Relaxed structures from a DFT study of SiI4 adsorbed on Si(100)-(2×1), with one Cl on each dimer atom

They can include metastable forms and reference structures, such as a clean host or a free molecule. Learned potentials proposed many of the starting structures, and made any amorphous part.

A slab (Cl8H16I4Si57), relaxed in r2SCAN+rVV10 with the first 32 atoms held:
85
Lattice="10.8715 0 0 0 10.8715 0 0 0 32" pbc="T T F"
H 0.805 0.805 5.004
H 6.24 0.804 5
H 1.913 1.913 5.004
H 7.35 1.914 5
H 3.523 3.523 5.004
H 8.958 3.522 5
H 4.63 4.63 5.004
H 10.068 4.632 5
H 0.804 6.24 5
H 6.241 6.241 5.004
H 7.348 7.348 5.004
H 1.914 7.35 5
H 3.522 8.958 5
H 8.959 8.959 5.004
H 4.632 10.068 5
H 10.066 10.066 5.004
Si 0 0 5.927
Si 5.436 0 5.927
Si 2.718 2.718 5.927
Si 8.154 2.718 5.927
Si 0 5.436 5.927
Si 5.436 5.436 5.927
Si 2.718 8.154 5.927
Si 8.154 8.154 5.927
Si 4.077 1.359 7.286
Si 9.513 1.359 7.286
Si 1.359 4.077 7.286
Si 6.795 4.077 7.286
Si 4.077 6.795 7.286
Si 9.513 6.795 7.286
Si 1.359 9.513 7.286
Si 6.795 9.513 7.286
Si 8.132 0.022 8.642
Si 5.458 2.696 8.644
Si 10.85 2.74 8.642
Si 8.175 5.414 8.643
Si 2.697 5.457 8.642
Si 0.022 8.132 8.644
Si 5.414 8.176 8.642
Si 2.74 10.85 8.643
Si 1.36 1.361 9.921
Si 4.077 4.077 9.923
Si 6.793 6.794 9.921
Si 9.512 9.514 9.922
Si 6.796 1.358 10.078
Si 9.513 4.076 10.077
Si 1.36 6.794 10.077
Si 4.078 9.513 10.077
Si 0 0.003 11.242
Si 2.718 2.719 11.246
Si 5.435 5.436 11.245
Si 8.151 8.154 11.242
Si 5.437 -0.001 11.475
Si 8.155 2.717 11.475
Si 0.001 5.434 11.473
Si 2.72 8.153 11.473
Si 9.58 1.293 12.727
Si 4.013 1.425 12.725
Si 1.425 4.011 12.729
Si 6.729 4.142 12.725
Si 4.143 6.729 12.729
Si 9.446 6.86 12.717
Si 6.861 9.446 12.727
Si 1.294 9.58 12.717
Si 2.218 0.499 13.936
Si 0.507 2.211 13.941
Si 4.933 3.221 13.94
Si 3.222 4.932 13.942
Si 7.655 5.936 13.936
Si 5.944 7.647 13.941
Si 10.371 8.655 13.926
Si 8.66 10.366 13.939
Cl 0.024 8.131 15.845
Cl 0.016 2.709 15.881
Cl 5.43 2.725 15.876
Cl 2.722 5.432 15.877
Cl 8.161 5.431 15.866
Cl 5.446 8.138 15.881
Cl 2.723 10.864 15.866
Cl 8.162 10.864 15.872
I 0.079 0.021 18.873
I 8.14 8.076 18.87
I 1.098 7.066 19.322
Si 10.276 8.755 19.83
I 10.06 8.967 22.248

A slab (Cl8H16I4Si57), relaxed in r2SCAN+rVV10 with the first 32 atoms held:
85
Lattice="10.8715 0 0 0 10.8715 0 0 0 32" pbc="T T F"
H 0.805 0.805 5.004
H 6.24 0.804 5
H 1.913 1.913 5.004
H 7.35 1.914 5
H 3.523 3.523 5.004
H 8.958 3.522 5
H 4.63 4.63 5.004
H 10.068 4.632 5
H 0.804 6.24 5
H 6.241 6.241 5.004
H 7.348 7.348 5.004
H 1.914 7.35 5
H 3.522 8.958 5
H 8.959 8.959 5.004
H 4.632 10.068 5
H 10.066 10.066 5.004
Si 0 0 5.927
Si 5.436 0 5.927
Si 2.718 2.718 5.927
Si 8.154 2.718 5.927
Si 0 5.436 5.927
Si 5.436 5.436 5.927
Si 2.718 8.154 5.927
Si 8.154 8.154 5.927
Si 4.077 1.359 7.286
Si 9.513 1.359 7.286
Si 1.359 4.077 7.286
Si 6.795 4.077 7.286
Si 4.077 6.795 7.286
Si 9.513 6.795 7.286
Si 1.359 9.513 7.286
Si 6.795 9.513 7.286
Si 8.133 0.022 8.644
Si 5.458 2.696 8.643
Si 10.85 2.74 8.643
Si 8.176 5.414 8.642
Si 2.696 5.457 8.643
Si 0.022 8.133 8.643
Si 5.414 8.176 8.643
Si 2.74 10.85 8.642
Si 1.359 1.358 9.921
Si 4.078 4.076 9.922
Si 6.796 6.795 9.921
Si 9.513 9.513 9.925
Si 6.795 1.359 10.078
Si 9.511 4.077 10.077
Si 1.359 6.795 10.076
Si 4.077 9.515 10.077
Si 0.001 0.001 11.246
Si 2.719 2.716 11.242
Si 5.438 5.435 11.242
Si 8.154 8.153 11.246
Si 5.436 0.001 11.475
Si 8.153 2.718 11.475
Si 10.87 5.437 11.472
Si 2.718 8.156 11.472
Si 9.578 1.295 12.727
Si 4.012 1.426 12.727
Si 1.423 4.01 12.717
Si 6.728 4.142 12.727
Si 4.145 6.732 12.717
Si 9.449 6.861 12.727
Si 6.86 9.447 12.726
Si 1.293 9.577 12.727
Si 2.215 0.504 13.938
Si 0.505 2.216 13.938
Si 4.926 3.229 13.94
Si 3.215 4.939 13.924
Si 7.65 5.94 13.937
Si 5.939 7.649 13.938
Si 10.367 8.659 13.941
Si 8.656 10.37 13.939
Cl 2.698 5.457 15.845
Cl 2.711 0.013 15.877
Cl 0.024 2.716 15.876
Cl 5.41 2.745 15.884
Cl 8.141 5.443 15.877
Cl 5.439 8.13 15.876
Cl 10.859 8.167 15.877
Cl 8.157 10.869 15.873
I 10.81 5.416 18.801
I 2.754 8.213 18.798
I 3.736 4.408 19.477
Si 2.037 6.121 19.829
I 1.7 6.462 22.218
